Relaxed structures from a DFT study of these cases:
- MoOCl4 adsorbed on a full inhibitor layer of butylphosphonic acid (bound by BuPO3H2 → PC4H10O3* + ½ H2; 5.9 per nm²) on bare Mo(110)
- the reaction [C4H9O3P]H* + MoOCl4 → [C4H9O3P]MoOCl3* + HCl at a full inhibitor layer of butylphosphonic acid (bound by BuPO3H2 → PC4H10O3* + ½ H2; 5.9 per nm²) on bare Mo(110)
- the reaction MoOCl4 → MoOCl3* + Cl* at a full inhibitor layer of butylphosphonic acid (bound by BuPO3H2 → PC4H10O3* + ½ H2; 5.9 per nm²) on bare Mo(110)
- the reaction MoOCl4 → MoCl4* + O* at a full inhibitor layer of butylphosphonic acid (bound by BuPO3H2 → PC4H10O3* + ½ H2; 5.9 per nm²) on bare Mo(110)
- MoOCl4 adsorbed on a full inhibitor layer of butylphosphonic acid (bound by BuPO3H2 → PC4H10O3* + ½ H2; 5.9 per nm²), less one molecule per cell, on bare Mo(110)
- the reaction MoOCl4 → MoOCl3* + Cl* at a full inhibitor layer of butylphosphonic acid (bound by BuPO3H2 → PC4H10O3* + ½ H2; 5.9 per nm²), less one molecule per cell, on bare Mo(110)
- the reaction [C4H9O3P]H* + MoOCl4 → [C4H9O3P]MoOCl3* + HCl at a full inhibitor layer of butylphosphonic acid (bound by BuPO3H2 → PC4H10O3* + ½ H2; 5.9 per nm²), less one molecule per cell, on bare Mo(110)

They can include metastable forms and reference structures, such as a clean host or a free molecule. Learned potentials proposed many of the starting structures, and made any amorphous part.

A slab (C32Cl4H80Mo89O25P8), relaxed in r2SCAN+rVV10 with the first 44 atoms held:
238
Lattice="12.9631 0 0 -6.1003 11.8623 0 0 0 32.5" pbc="T T F"
Mo 6.482 0 6
Mo 9.15 0.539 6
Mo 11.819 1.078 6
Mo 1.525 1.618 6
Mo 4.194 2.157 6
Mo 6.863 2.696 6
Mo 9.532 3.235 6
Mo -0.762 3.774 6
Mo 1.906 4.314 6
Mo 4.575 4.853 6
Mo 7.244 5.392 6
Mo -3.05 5.931 6
Mo -0.381 6.47 6
Mo 2.288 7.01 6
Mo 4.957 7.549 6
Mo 7.625 8.088 6
Mo -2.669 8.627 6
Mo 0 9.166 6
Mo 2.669 9.706 6
Mo 5.338 10.245 6
Mo -4.957 10.784 6
Mo -2.288 11.323 6
Mo 0 0 8.223
Mo 2.669 0.539 8.223
Mo 5.338 1.078 8.223
Mo 8.007 1.618 8.223
Mo 10.676 2.157 8.223
Mo 0.381 2.696 8.223
Mo 3.05 3.235 8.223
Mo 5.719 3.774 8.223
Mo 8.388 4.314 8.223
Mo -1.906 4.853 8.223
Mo 0.763 5.392 8.223
Mo 3.431 5.931 8.223
Mo 6.1 6.47 8.223
Mo 8.769 7.01 8.223
Mo -1.525 7.549 8.223
Mo 1.144 8.088 8.223
Mo 3.813 8.627 8.223
Mo 6.482 9.166 8.223
Mo -3.813 9.706 8.223
Mo -1.144 10.245 8.223
Mo 1.525 10.784 8.223
Mo 4.194 11.323 8.223
Mo 1.525 1.595 10.428
Mo 4.234 2.194 10.429
Mo 6.882 2.72 10.433
Mo -0.783 3.745 10.444
Mo 1.887 4.34 10.424
Mo -0.402 6.47 10.441
Mo 7.645 8.098 10.413
Mo -2.671 8.618 10.44
Mo -0.009 9.174 10.436
Mo -4.982 10.763 10.432
Mo -2.298 11.313 10.428
Mo 0.405 11.853 10.424
Mo 9.152 0.538 10.498
Mo 11.788 1.06 10.471
Mo 9.545 3.233 10.51
Mo 4.564 4.86 10.503
Mo 7.253 5.368 10.466
Mo 9.913 5.918 10.464
Mo 2.282 7.022 10.462
Mo 4.954 7.566 10.478
Mo 2.68 9.701 10.512
Mo 5.342 10.256 10.465
Mo 2.629 0.496 12.48
Mo 5.342 1.156 12.476
Mo 0.364 2.566 12.542
Mo 0.794 5.255 12.535
Mo 6.213 6.567 12.519
Mo 7.934 1.648 12.639
Mo 3.021 3.27 12.602
Mo 8.726 7.022 12.626
Mo -1.456 7.492 12.554
Mo 3.756 8.747 12.644
Mo 6.53 9.197 12.632
Mo -3.812 9.723 12.646
Mo -1.176 10.236 12.604
Mo 1.413 10.813 12.639
Mo 10.682 2.14 12.732
Mo 8.408 4.326 12.676
Mo -1.837 4.816 12.726
Mo 1.038 8.078 12.661
Mo 4.197 11.338 12.742
Mo -6.041 11.82 12.684
Mo 3.513 5.882 12.751
Mo 5.736 3.803 12.869
O 2.25 4.778 13.964
O 2.621 7.54 14.123
Cl 3.807 1.619 14.294
O 11.172 3.46 14.487
O -1.743 6.359 14.498
O 4.06 9.869 14.531
O 10.338 0.827 14.554
O 0.571 2.666 14.592
Cl 5.065 6.513 14.624
O 6.438 9.152 14.732
O -3.788 10.043 14.678
O 7.958 1.541 14.791
Mo 4.133 4.308 14.813
O 8.928 7.245 14.778
O 0.367 7.924 14.814
O -1.221 10.412 14.754
O 1.258 10.761 14.839
O 8.562 4.332 14.949
O -5.551 11.815 14.935
O 6.17 3.86 15.093
H -0.641 5.481 15.29
H 6.586 1.159 15.43
P -0.53 3.317 15.4
P 1.736 7.71 15.428
H -1.911 9.14 15.406
H 7.791 6.61 15.5
P -2.705 7.051 15.502
P 5.228 9.632 15.529
P 9.245 1.238 15.567
H 2.039 9.773 15.619
P -4.436 11.017 15.648
P -0.077 10.965 15.592
H 9.423 3.327 15.687
H 6.159 11.53 15.718
O 5.868 0.628 15.891
P 7.335 4.53 15.867
O -0.217 4.782 15.86
O -2.128 8.384 16.032
O 7.237 6.065 16.14
O 2.249 8.959 16.194
O 2.736 0.109 16.256
O 9.653 2.545 16.298
H 1.617 5.498 16.289
O 5.499 10.985 16.265
H 2.593 1.107 16.354
H 4.267 7.74 16.648
Cl 2.697 2.976 16.711
C 1.922 6.471 16.656
H 3.118 10.987 16.702
H 11.802 1.492 16.809
H 2.996 6.383 16.849
H 9.833 5.138 16.863
C 4.987 8.5 16.91
C 8.955 0.141 16.963
C -0.605 2.416 16.951
C -2.738 6.136 17.041
H 5.934 7.951 16.958
H 7.435 9.3 16.991
H 7.87 0.178 17.06
H 0.45 2.141 17.058
H -0.366 9.169 17.118
C -4.814 10.101 17.154
C -0.091 10.217 17.231
Cl 4.699 5.146 17.329
H -1.677 5.998 17.272
H -3.846 9.608 17.312
C 7.493 3.934 17.573
H 0.934 10.223 17.602
H 7.135 1.819 17.719
H 5.669 2.781 17.715
H 8.553 3.774 17.769
H 0.141 6.911 17.839
H -2.017 10.969 17.909
C 1.228 6.839 17.975
H 8.478 6.946 18.046
C 6.695 2.744 18.086
H 7.188 4.825 18.121
C -1.046 3.165 18.206
H 10.832 3.275 18.226
H -0.632 4.175 18.192
C -3.413 6.824 18.23
H 3.625 9.47 18.248
C 9.546 0.522 18.322
H -2.993 7.828 18.345
H 1.56 7.832 18.295
C 4.641 9.075 18.276
C -0.985 10.907 18.261
H 6.83 11.393 18.279
H 5.442 0.082 18.393
H 10.588 0.198 18.372
C -5.14 10.947 18.382
H 9.54 1.606 18.452
H 5.3 9.909 18.528
H -4.432 11.779 18.455
H 1.11 4.866 18.842
H 2.625 5.661 19.106
C 1.547 5.838 19.082
H 4.047 7.186 19.112
H 5.728 7.548 19.334
H 2.595 10.673 19.335
H 7.712 0.252 19.402
H 9.36 5.035 19.417
C 4.729 8.002 19.357
H 12.044 1.418 19.458
H 0.524 2.41 19.46
C -0.571 2.456 19.47
C 9.774 6.043 19.521
H -1.416 9.193 19.489
C 2.645 11.758 19.461
C 6.693 2.722 19.618
H 7.231 9.255 19.584
C -0.927 10.17 19.596
H -2.112 5.911 19.674
C -5.071 10.125 19.664
H -4.059 9.72 19.768
H 6.281 1.763 19.947
H 4.848 3.806 19.949
H 0.117 9.952 19.85
H 7.729 2.747 19.981
H 6.27 4.83 20.025
C 5.889 3.838 20.277
C 1.062 6.338 20.435
H -0.016 6.53 20.431
H -2.58 11.283 20.451
H 8.082 6.868 20.598
C -1.057 3.142 20.738
C 9.157 6.725 20.733
H 1.555 7.277 20.699
C 4.431 8.54 20.748
C -1.572 10.964 20.723
C 9.324 0.221 20.829
H 10.814 3.2 20.757
H -0.673 4.161 20.804
H 3.431 8.979 20.797
H 6.503 11.309 20.831
H 5.105 0.004 20.94
H -3.361 7.709 20.901
C -5.433 10.939 20.897
H 4.247 11.71 20.919
H 9.35 1.299 20.998
H 5.143 9.318 21.036
H -4.784 11.813 20.998
H 1.271 5.619 21.23
H 5.92 3.739 21.364
H 4.48 7.748 21.498
H -0.736 2.603 21.632
H 9.304 6.132 21.638
H -1.64 10.382 21.644
H 2.635 11.633 21.63
H 7.615 10.348 21.811
